Relaxed surfaces of Lu2Mo3O12 (Pbcn)

Miller indices refer to the conventional cell with roughly a = 13.7 Å, b = 9.8 Å, c = 9.9 Å. A slab's termination, or an adsorbate's site, needn't be the most stable one. Unless it was free, the lattice is the bulk crystal's, which may come from another functional.

A (111) slab (16 Lu, 24 Mo and 96 O atoms), relaxed in r2SCAN with the first 82 atoms held:
136
Lattice="14.0427 0 0 6.9469 15.4394 0 0 0 30.9893" pbc="T T F"
O 9.562 6.775 11.786
O 5.734 5.646 11.896
O 8.852 9.768 11.91
O 16.476 12.92 11.943
O 3.472 3.559 12.241
O 12.381 10.396 12.339
O 13.573 14.252 12.26
O 15.854 7.712 12.398
O 14.661 3.856 12.476
O 10.72 14.549 12.495
O 11.759 5.188 12.793
O 5.34 8.339 12.826
O 8.458 12.462 12.84
O 18.673 11.333 12.95
Lu 8.587 14.632 12.986
Lu 15.62 14.637 12.975
O 1.867 1.382 13.216
Mo 2.055 3.132 13.199
Mo 10.55 6.407 13.199
Mo 8.663 10.782 13.337
O 20.484 14.911 13.417
O 12.381 2.097 13.472
O 17.632 15.207 13.62
O 11.358 7.878 13.729
O 6.088 3.142 13.873
Mo 12.238 0.453 14.093
O 7.885 0.921 14.119
Mo 15.711 8.173 14.093
O 7.246 10.255 14.244
O 10.1 10.62 14.347
O 14.159 8.959 14.371
O 9.518 5.807 14.497
O 17.01 9.297 14.491
Lu 5.113 9.81 14.465
Lu 12.146 9.815 14.454
O 15.244 13.401 14.743
O 2.261 3.715 14.852
Mo 7.077 2.213 15
O 15.837 6.732 15.099
O 8.924 14.431 15.139
O 13.002 11.658 15.24
O 8.285 3.257 15.749
O 12.364 0.484 15.851
O 5.45 8.183 15.89
Mo 14.211 12.702 15.99
O 19.027 11.2 16.137
O 6.044 1.514 16.246
Lu 9.141 5.1 16.535
Lu 16.174 5.105 16.524
O 4.277 5.618 16.498
O 11.77 9.108 16.492
O 11.188 4.295 16.642
O 7.129 5.956 16.618
O 14.042 4.66 16.745
Mo 5.576 6.742 16.896
O 13.403 13.994 16.871
Mo 9.05 14.462 16.896
O 15.199 11.773 17.116
O 9.929 7.037 17.26
O 10.602 15.148 17.369
O 8.907 12.818 17.517
O 0.804 0.004 17.573
Mo 12.624 4.133 17.652
Mo 10.738 8.508 17.79
Mo 19.233 11.783 17.79
O 19.421 13.533 17.774
Lu 5.668 0.278 18.014
Lu 12.701 0.283 18.004
O 2.615 3.582 18.039
O 12.83 2.453 18.149
O 15.948 6.576 18.163
O 9.529 9.727 18.196
O 10.568 0.366 18.494
O 6.626 11.059 18.513
O 5.434 7.203 18.592
O 7.715 0.663 18.729
O 8.907 4.519 18.651
O 17.815 11.356 18.748
O 4.812 1.995 19.046
O 12.436 5.147 19.079
O 15.554 9.269 19.093
O 11.726 8.141 19.203
O 12.704 6.066 7.575
O 9.034 2.093 8.93
Mo 12.86 6.226 9.247
O 14.484 6.932 9.6
O 11.414 7.132 9.859
O 10.971 9.781 9.913
O 11.921 14.603 9.909
O 12.876 4.58 9.987
O 12.773 11.983 10.037
O 14.069 9.495 10.189
O 18.728 12.342 10.316
O 4.135 7.55 10.388
Lu 9.52 8.333 10.374
Lu 15.922 8.373 10.4
O 7.098 7.835 10.525
Mo 9.049 2.214 10.615
Mo 12.564 10.403 10.573
O 16.886 10.21 10.858
O 7.686 3.286 11.136
O 10.656 2.848 11.152
O 8.843 0.599 11.314
Mo 5.598 7.355 11.374
O 5.367 1.394 11.543
Mo 17.691 11.702 11.499
Mo 12.156 15.038 11.523
Lu 12.535 3.557 11.788
Lu 5.687 3.459 11.865
Lu 15.601 11.456 19.124
Lu 8.752 11.358 19.202
O 15.92 13.521 19.447
Mo 3.597 3.213 19.49
Mo 16.078 15.316 19.466
Mo 15.689 7.56 19.615
O 12.445 14.316 19.675
O 10.631 12.067 19.837
O 13.602 11.629 19.854
O 4.401 4.705 20.131
Mo 8.723 4.513 20.416
Mo 12.239 12.701 20.375
O 14.189 7.08 20.465
Lu 5.366 6.542 20.589
Lu 11.768 6.582 20.616
O 17.152 7.365 20.602
O 2.56 2.573 20.673
O 7.219 5.42 20.8
O 8.514 2.932 20.953
O 8.412 10.335 21.002
O 9.367 0.312 21.081
O 10.317 5.134 21.076
O 9.874 7.783 21.13
O 6.804 7.983 21.389
Mo 8.428 8.689 21.742
O 12.253 12.822 22.06
O 8.583 8.85 23.415

A (112) slab (24 Lu, 36 Mo and 144 O atoms), relaxed in r2SCAN with the first 100 atoms held:
204
Lattice="16.9303 0 0 5.4062 18.8958 0 0 0 30.0766" pbc="T T F"
O 7.373 10.986 11.858
O 7.042 16.837 11.947
Mo 13.387 1.179 11.953
O 12.499 11.598 12.044
Lu 11.044 4.23 12.078
O 6.875 6.104 12.093
O 19.966 16.396 12.185
O 4.729 12.022 12.308
O 4.316 4.454 12.41
O 12.326 2.495 12.453
O 19.676 9.673 12.477
O 16.682 6.923 12.603
O 5.364 0.614 12.719
Lu 13.747 13.322 12.651
O 7.019 13.718 12.705
Mo 6.403 12.071 12.852
Mo 15.578 16.711 12.987
O 11.21 9.273 13.12
O 14.962 15.065 13.134
O 16.822 2.964 13.236
Lu 8.234 15.461 13.187
O 13.829 0.214 13.362
O 12.259 5.433 13.429
O 4.249 7.392 13.386
O 17.251 16.761 13.531
O 9.699 3.782 13.745
O 18.944 12.387 13.654
Lu 5.53 5.656 13.761
O 9.481 17.185 13.795
Mo 3.187 8.708 13.886
O 14.938 11.946 13.891
O 14.607 17.797 13.981
Lu 19.341 17.072 14.19
Mo 10.328 18.672 14.207
O 6.879 4 14.313
O 9.578 14.163 14.326
O 12.399 13.558 14.382
O 6.473 11.546 14.534
O 18.669 8.045 14.645
O 15.838 9.298 14.571
O 14.548 6.539 14.775
Lu 16.638 7.268 14.763
O 19.386 14.982 14.835
Mo 8.437 3.449 14.928
Mo 16.902 3.449 14.928
O 6.952 15.891 14.91
O 21.373 17.309 14.94
O 17.263 5.17 15.042
Mo 12.875 6.029 14.971
O 6.778 6.963 15.039
O 4.034 9.735 15.038
O 10.479 11.528 15.035
Mo 14.868 10.669 15.106
Mo 10.841 13.25 15.148
Mo 19.306 13.25 15.148
O 11.776 18.284 15.137
O 3.86 0.807 15.166
O 8.357 1.716 15.241
Lu 11.105 9.43 15.313
O 13.194 10.159 15.302
O 9.073 8.653 15.432
O 4.339 5.152 15.543
O 11.904 7.401 15.506
O 15.344 3.14 15.695
O 1.234 2.535 15.751
O 3.934 12.698 15.763
Mo 5.891 16.922 15.87
Lu 13.808 18.521 15.887
O 18.541 17.797 16.096
O 12.804 4.752 16.185
Mo 7.625 7.99 16.191
Lu 5.282 11.042 16.316
O 18.044 12.916 16.331
O 6.737 18.409 16.282
O 8.798 4.311 16.423
O 15.897 18.833 16.546
O 15.484 11.265 16.648
O 6.563 9.306 16.691
O 13.914 16.484 16.715
O 10.92 13.734 16.84
Lu 2.579 1.237 16.889
O 12.781 1.633 16.943
O 16.532 7.425 16.957
Mo 17.571 18.882 17.09
Mo 4.41 4.627 17.225
O 3.794 2.98 17.371
Lu 13.996 3.376 17.425
O 5.448 16.084 17.357
O 11.06 9.775 17.474
O 8.067 7.025 17.6
O 15.417 14.203 17.623
O 6.497 12.244 17.666
O 6.083 4.676 17.769
O 7.776 0.302 17.891
O 15.243 5.1 18.033
O 3.937 10.594 17.983
Lu 16.699 12.468 17.998
Mo 14.356 15.519 18.123
O 9.176 18.757 18.129
O 3.439 5.712 18.219
O 10.274 6.086 7.666
O 8.704 2.754 8.227
O 12.482 7.554 8.41
O 16.492 12.876 8.612
O 10.144 0.429 9.004
Mo 10.898 6.875 9.011
O 11.016 14.852 9.097
Lu 14.105 8.589 9.238
O 15.222 10.39 9.206
O 6.775 17.301 9.152
O 9.95 8.435 9.417
Mo 9.073 1.806 9.569
O 20.972 15.774 9.63
O 3.932 5.024 9.652
Lu 16.739 17.762 9.727
O 18.168 16.196 9.84
O 8.642 6.217 9.914
Mo 16.126 11.821 9.883
O 15.431 7.241 9.965
O 7.551 1.115 10.206
O 4.781 2.428 10.318
O 11.343 5.699 10.303
O 18.209 6.639 10.262
Lu 8.563 9.784 10.328
O 8.879 18.615 10.479
Lu 5.506 0.437 10.627
O 11.52 17.25 10.556
Mo 7.187 18.033 10.618
O 12.771 9.131 10.75
O 17.673 11.346 10.683
Mo 11.163 15.49 10.661
Mo 19.657 15.524 10.654
O 12.558 0.153 10.757
O 9.916 2.822 10.793
Mo 3.774 3.819 10.824
O 16.325 4.589 10.772
O 10.234 10.826 10.821
O 0.68 0.555 10.892
O 2.049 3.284 10.931
Mo 16.685 6.332 10.92
O 15.089 12.687 11.035
O 19.502 13.756 10.959
O 14.829 1.853 11.228
Lu 17.016 2.57 11.191
O 15.487 17.212 11.278
O 12.499 14.63 11.511
O 9.633 15.223 11.539
Mo 8.439 6.655 11.567
Mo 11.655 10.151 11.674
O 8.406 8.455 11.808
Lu 19.493 11.765 11.753
O 9.728 5.968 12.519
O 18.014 10.73 17.557
Lu 8.25 4.933 18.323
O 2.406 8.243 18.269
Mo 16.088 6.547 18.402
O 1.18 1.475 18.538
Mo 19.303 10.043 18.51
O 15.244 2.068 18.565
O 12.914 14.845 18.849
O 17.662 18.382 18.798
Lu 10.727 14.128 18.886
O 12.653 4.011 19.041
O 8.241 2.942 19.118
O 8.764 13.414 19.145
Mo 11.057 10.366 19.156
O 10.132 16.143 19.185
O 17.508 5.872 19.255
O 14.972 7.567 19.327
O 11.418 12.109 19.304
Mo 7.038 12.879 19.252
O 17.827 13.876 19.284
O 15.185 16.545 19.32
Mo 8.085 1.174 19.423
Mo 16.58 1.208 19.415
O 10.069 5.352 19.393
Lu 5.306 16.261 19.449
Mo 9.031 17.561 19.459
O 21.628 18.344 19.521
O 7.339 16.979 19.597
Lu 2.249 6.914 19.748
O 9.534 10.059 19.814
O 16.399 10.999 19.773
O 6.031 14.27 19.759
O 20.191 15.583 19.871
O 12.312 9.457 20.111
O 9.574 0.502 20.237
Mo 11.616 4.877 20.194
O 19.1 10.481 20.162
Lu 16.409 17.832 20.349
O 6.771 0.924 20.446
O 6.88 11.674 20.425
Mo 18.67 14.892 20.508
O 17.792 8.263 20.659
Lu 13.637 8.109 20.838
O 12.52 6.308 20.87
O 9.444 18.293 20.924
O 16.727 1.846 20.98
Mo 16.845 9.823 21.066
O 17.599 16.269 21.073
O 11.251 3.822 21.465
O 15.261 9.144 21.667
O 19.038 13.944 21.849
O 17.468 10.612 22.41

A (113) slab (32 Lu, 48 Mo and 192 O atoms), relaxed in r2SCAN with the first 134 atoms held:
272
Lattice="16.9303 0 0 -0.3559 26.054 0 0 0 29.9455" pbc="T T F"
O 3.82 24.607 11.857
O 4.249 9.782 11.961
O 6.64 24.018 12.011
O 1.636 0.223 12.079
O 6.952 18.416 12.083
Mo 3.187 11.162 12.24
O 2.455 17.506 12.157
O 12.259 7.856 12.322
O 5.364 2.986 12.406
O 6.473 14.068 12.418
O 14.204 25.88 12.386
O 16.822 5.389 12.534
Lu 5.53 8.13 12.613
Lu 13.808 21.17 12.619
Mo 2.376 15.848 12.747
Mo 10.841 15.848 12.747
O 15.838 11.855 12.821
O 9.699 6.279 12.903
O 10.479 14.131 12.915
Mo 5.891 19.589 12.862
O 1.611 20.489 12.943
O 6.737 21.123 13.027
Mo 10.172 0.268 13.125
O 13.829 2.696 13.105
O 1.739 10.631 13.097
Mo 14.868 13.295 13.125
O 4.034 12.363 13.21
O 15.897 21.585 13.218
Lu 16.638 9.883 13.34
Lu 7.985 22.923 13.346
O 1.257 23.323 13.334
O 6.879 6.586 13.428
O 13.194 12.824 13.401
O 3.934 15.404 13.444
O 14.548 9.166 13.471
Lu 11.105 12.107 13.532
O 9.2 24.721 13.538
Lu 2.472 25.121 13.526
O 11.845 0.406 13.654
Mo 12.875 8.695 13.747
O 6.778 9.628 13.662
Mo 0.641 21.722 13.747
O 4.075 0.867 13.845
O 9.073 11.359 13.775
O 13.914 19.294 13.767
O 9.201 1.501 13.929
Mo 4.922 2.401 14.01
O 0.333 7.859 13.956
O 1.113 15.711 13.969
Mo -0.029 6.142 14.125
Mo 8.437 6.142 14.125
O 11.904 10.135 14.051
Lu 13.935 0.82 14.253
Lu 5.282 13.86 14.259
O 10.92 16.602 14.338
O 4.339 7.922 14.454
O 15.484 14.134 14.55
O 5.448 19.004 14.466
O 13.182 22.164 14.486
Mo 7.625 10.828 14.632
O 8.357 4.484 14.715
O 3.86 3.574 14.789
O 9.176 21.767 14.793
O 15.344 5.963 14.931
O 6.563 12.208 14.911
O 3.816 24.026 14.861
O 15.966 1.176 14.955
O 6.37 2.17 14.991
O 15.417 17.192 15.034
O 6.637 23.437 15.015
O 1.234 5.374 15.085
O 12.804 7.632 15.153
O 13.623 24.916 15.23
O 1.19 25.826 15.156
Mo 14.356 18.572 15.314
O 6.497 15.266 15.396
O 8.798 7.236 15.459
O 16.532 10.396 15.479
O 0.711 21.478 15.492
O 11.06 12.798 15.607
Lu 8.402 2.526 15.692
Lu 16.699 15.54 15.687
Mo 5.079 23.258 15.821
Mo 13.544 23.258 15.821
Mo 0.484 0.945 15.936
O 10.076 19.265 15.894
O 13.135 1.845 16.016
O 3.937 13.689 15.977
O 4.717 21.541 15.989
O 1.331 2.479 16.1
Mo 4.41 7.678 16.199
O 8.067 10.106 16.178
O 12.907 18.041 16.17
Mo 9.106 20.705 16.199
O 10.491 2.94 16.292
O 15.202 19.772 16.284
Lu 2.579 4.279 16.419
O 12.781 4.679 16.408
Lu 10.876 17.293 16.414
O 1.117 13.996 16.502
O 8.786 16.576 16.544
O 7.432 20.234 16.475
O 15.102 22.814 16.517
O 3.794 6.077 16.611
Lu 13.996 6.477 16.6
Lu 5.343 19.516 16.605
O 6.083 7.815 16.727
O 1.016 17.037 16.735
O 8.507 0.65 16.841
Mo 12.165 3.078 16.82
Mo 7.113 16.105 16.82
O 3.311 18.769 16.849
O 15.243 8.277 16.919
O 3.439 8.911 17.003
O 11.501 15.269 17.03
O 12.282 23.121 17.042
Mo 16.09 9.811 17.083
O 6.142 17.545 17.125
Mo 2.674 13.552 17.198
Mo 11.14 13.552 17.198
Lu 8.173 8.23 17.327
Lu 16.45 21.269 17.332
O 5.158 24.011 17.412
O 0.042 0.36 17.54
O 15.508 15.332 17.527
O 7.776 3.52 17.56
O 9.722 21.544 17.623
Mo 1.863 18.238 17.705
O 2.595 11.894 17.789
O 3.77 3.123 17.866
O 15.341 5.382 17.934
O 15.029 10.984 17.863
O 0.801 19.618 17.985
O 1.23 4.793 18.088
O 8.764 4.332 7.657
O 15.482 19.529 8.313
Lu 8.211 11.969 8.513
O 3.839 6.734 8.609
O 7.587 7.242 8.636
O 15.562 8.987 8.65
O 10.2 2.141 8.732
O 10.068 12.756 8.788
O 8.283 10.047 8.949
O 12.609 11.454 8.864
Mo 9.157 3.59 9.119
O 1.484 0.165 9.232
O 10.802 21.791 9.471
O 4.955 4.309 9.573
O 16.576 6.471 9.65
O 12.57 14.189 9.621
O 5.236 23.74 9.561
Mo 8.227 8.349 9.731
Mo 11.682 12.602 9.658
O 6.961 13.048 9.678
Lu 11.47 0.862 9.795
O 7.663 3.021 9.908
Mo 15.715 18.985 9.89
Mo 3.957 5.745 9.976
Mo 15.601 7.984 10.024
O 15.005 17.292 10.001
O 15.269 24.743 10.037
O 10.078 4.759 10.149
O 12.471 25.327 10.056
O 9.87 7.836 10.197
O 7.279 15.925 10.174
O 13.978 7.442 10.34
O 4.74 14.757 10.318
O 0.565 19.087 10.267
O 3.541 1.721 10.374
Lu 5.568 2.429 10.373
O 9.49 19.385 10.353
O 6.122 0.34 10.524
O 12.699 2.348 10.495
O 0.759 2.6 10.5
O 2.328 5.185 10.462
Lu 13.874 15.616 10.507
Mo 1.84 1.16 10.552
Lu 0.265 4.713 10.564
O 2.791 11.834 10.73
Mo 6.347 14.451 10.692
Lu 8.268 17.747 10.674
O 15.067 3.937 10.791
Mo 10.356 20.948 10.865
O 14.819 20.036 10.977
Mo 5.357 24.697 10.962
Mo 13.908 24.752 11.03
O 7.18 8.42 11.134
Lu 11.07 6.378 11.241
O 4.678 6.671 11.337
O 11.377 12.035 11.305
O 10.138 0.513 11.361
O 16.314 8.934 11.427
Lu 2.336 19.353 11.404
O 1.953 14.834 11.459
Mo 13.576 3.492 11.557
O 14.977 14.392 11.707
O 13.644 23.092 11.656
O 12.561 4.906 11.811
O 9.582 16.626 11.795
O 4.46 19.78 11.814
O 11.821 20.597 11.817
O 9.255 21.97 11.808
O 12.399 16.104 11.934
O 9.581 13.296 18.011
O 12.725 7.43 18.138
O 10.159 8.803 18.129
O 0.59 9.62 18.132
O 9.419 24.494 18.134
O 12.399 12.774 18.15
O 7.004 15.008 18.239
O 8.336 6.308 18.29
Mo 8.405 25.908 18.388
Lu 2.714 10.047 18.541
O 3.097 14.566 18.487
O 5.666 20.466 18.518
O 12.198 2.833 18.585
O 10.604 17.365 18.641
O 0.372 22.729 18.609
Lu 10.911 23.022 18.704
O 14.8 20.979 18.811
Mo 8.073 4.648 18.915
Mo 16.623 4.703 18.984
O 7.162 9.364 18.969
Mo 11.625 8.451 19.08
O 2.26 17.566 19.216
O 6.914 25.463 19.154
Lu 13.712 11.653 19.271
Mo 15.634 14.949 19.253
O 4.648 0.746 19.445
Mo 3.566 2.186 19.393
O 16.214 3.005 19.422
Lu 8.106 13.784 19.439
Lu 4.785 24.687 19.382
O 9.638 0.998 19.45
O 2.723 24.214 19.484
Lu 16.769 0.917 19.572
O 1.866 1.625 19.572
O 12.491 10.014 19.593
O 0.31 14.643 19.628
O 8.003 21.957 19.606
O 4.486 10.313 19.679
O 12.111 21.564 19.748
O 14.701 13.475 19.772
O 11.903 24.641 19.796
O 9.509 4.073 19.889
O 6.711 4.657 19.908
O 6.976 12.108 19.944
Mo 6.38 21.416 19.922
O 14.674 0.325 20.038
Mo 1.093 23.655 19.97
Mo 6.265 10.415 20.056
Lu 10.866 2.484 20.151
Mo 13.754 21.051 20.215
O 9.41 15.211 20.324
O 15.019 16.351 20.268
Mo 10.299 16.798 20.288
O 5.405 22.929 20.296
O 16.745 5.66 20.385
O 0.096 25.09 20.373
O 11.178 7.609 20.474
O 3.922 3.181 20.713
Mo 12.823 25.81 20.827
O 13.698 19.353 20.996
O 9.371 17.946 21.081
O 12.136 1.205 21.214
O 11.913 16.644 21.157
O 6.418 20.413 21.296
O 14.394 22.157 21.31
O 1.211 22.666 21.337
Lu 13.769 17.431 21.433
O 6.498 9.871 21.633
O 13.217 25.068 22.288
